Relaxed crystal structures

Ni3Pt2Sn4 (P3m1), relaxed in r2SCAN:
{"group": "P3m1", "cell": {"a": 4.165, "c": 10.446}, "sites": [["Ni", "1a", 0, 0, 0], ["Ni", "1a", 0, 0, 0.4997], ["Ni", "1b", "1/3", "2/3", 0.6194], ["Pt", "1a", 0, 0, 0.2479], ["Pt", "1a", 0, 0, 0.7531], ["Sn", "1b", "1/3", "2/3", 0.3717], ["Sn", "1b", "1/3", "2/3", 0.8853], ["Sn", "1c", "2/3", "1/3", 0.1149], ["Sn", "1c", "2/3", "1/3", 0.6113]]}

NiPt4Zn3 (I4/mmm), relaxed in r2SCAN:
{"group": "I4/mmm", "cell": {"a": 3.992, "c": 13.947}, "sites": [["Ni", "2a", 0, 0, 0], ["Pt", "8g", 0, 0.5, 0.1237], ["Zn", "2b", 0, 0, 0.5], ["Zn", "4e", 0, 0, 0.2504]]}

LaCeNiPt (Amm2), relaxed in r2SCAN:
{"group": "Amm2", "cell": {"a": 4.347, "b": 3.892, "c": 11.119}, "sites": [["La", "2a", 0, 0, 0], ["Ce", "2b", 0.5, 0, 0.272], ["Ni", "2b", 0.5, 0, 0.5543], ["Pt", "2a", 0, 0, 0.7197]]}

CeNiPtGe2 (P21/m), relaxed in r2SCAN:
{"group": "P2_1/m", "cell": {"a": 4.288, "b": 4.287, "c": 9.777, "beta": 90.46}, "sites": [["Ce", "2e", 0.2465, 0.25, 0.2408], ["Ni", "2e", 0.7695, 0.25, 0], ["Pt", "2e", 0.2525, 0.25, 0.6323], ["Ge", "2e", 0.2626, 0.25, 0.8885], ["Ge", "2e", 0.7504, 0.25, 0.5]]}

NiPdPtGe (Fmmm), relaxed in r2SCAN:
{"group": "Fmmm", "cell": {"a": 7.305, "b": 7.668, "c": 7.845}, "sites": [["Ni", "8h", 0, 0.1995, 0], ["Pd", "8g", 0.3056, 0, 0], ["Pt", "8f", 0.25, 0.25, 0.25], ["Ge", "8i", 0, 0, 0.2313]]}

Ni2Pt5Si (Pbam), relaxed in r2SCAN:
{"group": "Pbam", "cell": {"a": 5.385, "b": 10.409, "c": 3.961}, "sites": [["Ni", "4g", 0.1821, 0.1397, 0], ["Pt", "2b", 0, 0, 0.5], ["Pt", "4g", 0.1921, 0.3974, 0], ["Pt", "4h", 0.0698, 0.7333, 0.5], ["Si", "2d", 0, 0.5, 0.5]]}

NiPt8 (I4/mmm), relaxed in r2SCAN:
{"group": "I4/mmm", "cell": {"a": 8.294, "c": 3.903}, "sites": [["Ni", "2a", 0, 0, 0], ["Pt", "8h", 0.3374, 0.3374, 0], ["Pt", "8i", 0.3289, 0, 0]]}

Ni6Pt5 (P1), relaxed in r2SCAN:
{"group": "P1", "cell": {"a": 4.531, "b": 5.943, "c": 5.954, "alpha": 107.84, "beta": 104.86, "gamma": 98.08}, "sites": [["Ni", "1a", 0, 0, 0], ["Ni", "1a", 0.0891, 0.8124, 0.3644], ["Ni", "1a", 0.1842, 0.6329, 0.7233], ["Ni", "1a", 0.2741, 0.4515, 0.0983], ["Ni", "1a", 0.3632, 0.2691, 0.4517], ["Ni", "1a", 0.6273, 0.7189, 0.5412], ["Pt", "1a", 0.4492, 0.0703, 0.8085], ["Pt", "1a", 0.5277, 0.8988, 0.1806], ["Pt", "1a", 0.7371, 0.552, 0.9091], ["Pt", "1a", 0.8248, 0.3742, 0.2829], ["Pt", "1a", 0.9204, 0.1826, 0.638]]}

VNi4Pt4 (I4/mmm), relaxed in r2SCAN:
{"group": "I4/mmm", "cell": {"a": 7.867, "c": 3.765}, "sites": [["V", "2a", 0, 0, 0], ["Ni", "8h", 0.341, 0.341, 0], ["Pt", "8i", 0.3183, 0, 0]]}

Ni6Pt5 (P1), no spin, relaxed in r2SCAN:
{"group": "P1", "cell": {"a": 4.505, "b": 5.906, "c": 5.913, "alpha": 107.72, "beta": 105.04, "gamma": 98.02}, "sites": [["Ni", "1a", 0, 0, 0], ["Ni", "1a", 0.087, 0.8132, 0.3621], ["Ni", "1a", 0.1828, 0.6328, 0.721], ["Ni", "1a", 0.2712, 0.4474, 0.0913], ["Ni", "1a", 0.3623, 0.2685, 0.4487], ["Ni", "1a", 0.6319, 0.7168, 0.5379], ["Pt", "1a", 0.4504, 0.0682, 0.8064], ["Pt", "1a", 0.524, 0.8944, 0.1812], ["Pt", "1a", 0.7311, 0.5516, 0.9015], ["Pt", "1a", 0.8251, 0.372, 0.2766], ["Pt", "1a", 0.9185, 0.1802, 0.6343]]}
